Relaxed structures: Pnma LaRhO3(001) on Pm-3m BaSnO3(110)

1 cell of LaRhO3(001) on 2 of BaSnO3(110), with [100] along [1-10]; the film is strained by +4.6% and +1.9% in the plane and −4.0% along its normal. The learned potential PET-MAD placed the film on the substrate, for up to three pairs of terminations. DFT then relaxed up to 6 Å on each side of the interface, with the rest of the substrate held and the rest of the film rigid, and the same atoms of each slab alone.

The interface (14 Ba, 16 La, 90 O, 16 Rh and 14 Sn atoms), relaxed in r2SCAN+rVV10:
150
Lattice="0 5.8312 0 -8.2465 0 0 0 0 56" pbc="T T F"
O -6.184 4.471 7.579
O -2.061 4.471 7.579
Ba -8.245 5.684 8.588
Ba -4.122 5.684 8.588
O -8.245 2.621 8.731
O -4.122 2.621 8.731
Sn -6.183 2.974 8.828
Sn -2.06 2.974 8.828
O -6.185 1.304 10.027
O -2.061 1.304 10.027
O -6.188 4.23 10.399
O -2.065 4.23 10.399
O -4.124 0.017 11.658
O -0.001 0.017 11.658
Ba -4.126 2.889 11.709
Ba -0.003 2.889 11.709
Sn -6.185 5.826 11.662
Sn -2.062 5.826 11.662
O -6.185 1.458 13.131
O -2.062 1.458 13.131
O -6.185 4.373 13.131
O -2.062 4.373 13.131
Ba -4.123 0 14.589
Ba 0 0 14.589
Sn -6.185 2.916 14.589
O -4.123 2.916 14.589
Sn -2.062 2.916 14.589
O 0 2.916 14.589
O -6.185 1.458 16.047
O -2.062 1.458 16.047
O -6.185 4.373 16.047
O -2.062 4.373 16.047
Sn -6.185 0 17.505
O -4.123 0 17.505
Sn -2.062 0 17.505
O 0 0 17.505
Ba -4.123 2.916 17.505
Ba 0 2.916 17.505
O -6.185 1.458 18.962
O -2.062 1.458 18.962
O -6.185 4.373 18.962
O -2.062 4.373 18.962
Ba -4.123 0 20.42
Ba 0 0 20.42
Sn -6.185 2.916 20.42
O -4.123 2.916 20.42
Sn -2.062 2.916 20.42
O 0 2.916 20.42
O -6.185 1.458 21.878
O -2.062 1.458 21.878
O -6.185 4.373 21.878
O -2.062 4.373 21.878
O 0 0.016 23.255
Ba -4.123 2.927 23.324
Ba 0 2.905 23.298
Sn -6.201 5.828 23.34
Sn -2.046 5.828 23.34
O -4.123 0.012 23.392
O -6.297 4.316 24.732
O -1.949 4.316 24.732
O -6.289 1.421 24.849
O -1.958 1.421 24.849
O -4.123 2.904 26.089
Sn -6.179 2.931 26.249
Sn -2.067 2.931 26.249
Ba -4.123 0.1 26.268
Ba 0 5.775 26.256
O 0 2.889 26.563
O -5.899 4.497 27.526
O -2.347 4.498 27.526
O -5.949 1.706 27.917
O -2.297 1.706 27.917
O 0 0.18 28.811
La -4.122 3.2 28.944
Rh -6.189 5.799 29.081
Rh -2.058 5.8 29.081
La -8.245 2.555 29.177
O -4.123 5.612 29.481
O -6.589 4.063 30.086
O -1.658 4.062 30.084
O -6.571 1.177 30.71
O -1.675 1.177 30.711
O -4.122 2.778 31.265
La 0 5.47 31.578
Rh -6.173 2.92 31.729
Rh -2.07 2.921 31.729
La -4.124 0.367 31.816
O -8.245 3.059 32.157
O -5.764 4.679 32.709
O -2.48 4.683 32.703
O -5.752 1.748 33.37
O -2.475 1.759 33.383
O -0.004 0.133 33.913
La -4.121 3.295 34.24
Rh -6.19 5.823 34.367
Rh -2.069 5.822 34.368
La -0.014 2.521 34.492
O -4.129 5.69 34.824
O -1.672 4.045 35.347
O -6.633 4.063 35.361
O -6.627 1.147 36.023
O -1.664 1.137 36.032
O -4.128 2.778 36.556
La -0.012 5.436 36.889
Rh -6.192 2.906 37.013
Rh -2.067 2.908 37.014
La -4.121 0.382 37.136
O -0.004 3.049 37.469
O -5.749 4.665 38.012
O -2.471 4.681 37.996
O -5.752 1.748 38.664
O -2.475 1.759 38.677
O -0.004 0.133 39.207
La -4.121 3.295 39.534
Rh -6.19 5.823 39.661
Rh -2.069 5.822 39.662
La -0.014 2.521 39.786
O -4.129 5.69 40.118
O -1.672 4.045 40.641
O -6.633 4.063 40.655
O -6.627 1.147 41.317
O -1.664 1.137 41.325
O -4.128 2.778 41.85
La -0.012 5.436 42.183
Rh -6.192 2.906 42.307
Rh -2.067 2.908 42.308
La -4.121 0.382 42.43
O -0.004 3.049 42.763
O -5.749 4.665 43.306
O -2.471 4.681 43.29
O -5.749 1.749 43.958
O -2.497 1.749 43.963
O -8.239 0.125 44.51
La -4.123 3.25 44.844
Rh -6.171 0.003 44.973
Rh -2.065 0.002 44.974
La -8.245 2.469 45.124
O -4.119 5.639 45.439
O -6.558 4.044 45.794
O -1.708 4.029 45.785
O -6.547 1.16 46.636
O -1.691 1.158 46.639
O -4.12 2.609 47.384
Rh -6.132 3.053 47.442
Rh -2.096 3.053 47.448
La -8.233 5.433 47.606
La -4.106 0.106 47.746
O -8.243 3.116 47.734
O -5.993 4.773 48.408
O -2.225 4.771 48.416

The strained slab of Pnma LaRhO3(001) alone (16 La, 48 O and 16 Rh atoms), relaxed in r2SCAN+rVV10:
80
Lattice="0 5.8312 0 -8.2465 0 0 0 0 33.6" pbc="T T F"
O -6.012 1.918 6.72
O -2.235 1.917 6.719
O -0.001 0.167 7.354
La -4.123 3.065 7.4
La 0 2.558 7.527
Rh -6.17 0.178 7.692
Rh -2.079 0.177 7.691
O -4.124 5.576 7.809
O -6.559 4.105 8.52
O -1.689 4.103 8.518
O -6.531 1.132 9.351
O -1.718 1.128 9.355
O -4.122 2.738 9.71
La 0.001 5.386 10.033
Rh -6.175 2.921 10.168
Rh -2.069 2.921 10.167
La -4.121 0.33 10.29
O -8.245 3.025 10.61
O -5.758 4.661 11.181
O -2.485 4.663 11.177
O -5.751 1.75 11.834
O -2.475 1.76 11.846
O -0.003 0.134 12.377
La -4.12 3.297 12.704
Rh -6.189 5.825 12.83
Rh -2.068 5.824 12.831
La -0.013 2.522 12.955
O -4.128 5.691 13.288
O -1.672 4.047 13.81
O -6.633 4.065 13.825
O -6.627 1.148 14.486
O -1.664 1.138 14.495
O -4.127 2.779 15.02
La -0.011 5.438 15.352
Rh -6.191 2.907 15.476
Rh -2.067 2.909 15.477
La -4.12 0.384 15.6
O -0.004 3.05 15.932
O -5.748 4.667 16.475
O -2.47 4.682 16.46
O -5.751 1.75 17.128
O -2.475 1.76 17.14
O -0.003 0.134 17.671
La -4.12 3.297 17.997
Rh -6.189 5.825 18.124
Rh -2.068 5.824 18.125
La -0.013 2.522 18.249
O -4.128 5.691 18.581
O -1.672 4.047 19.104
O -6.633 4.065 19.119
O -6.627 1.148 19.78
O -1.664 1.138 19.789
O -4.127 2.779 20.314
La -0.011 5.438 20.646
Rh -6.191 2.907 20.77
Rh -2.067 2.909 20.771
La -4.12 0.384 20.893
O -0.004 3.05 21.226
O -5.748 4.667 21.769
O -2.47 4.682 21.754
O -5.749 1.751 22.421
O -2.497 1.751 22.426
O -8.239 0.126 22.973
La -4.122 3.251 23.308
Rh -6.171 0.004 23.436
Rh -2.065 0.003 23.438
La -8.244 2.47 23.588
O -4.119 5.64 23.902
O -1.708 4.031 24.248
O -6.557 4.045 24.258
O -6.547 1.161 25.099
O -1.69 1.159 25.102
O -4.119 2.61 25.847
Rh -6.132 3.054 25.905
Rh -2.096 3.055 25.911
La -8.232 5.434 26.069
La -4.106 0.108 26.209
O -8.243 3.117 26.197
O -5.993 4.774 26.871
O -2.225 4.772 26.879
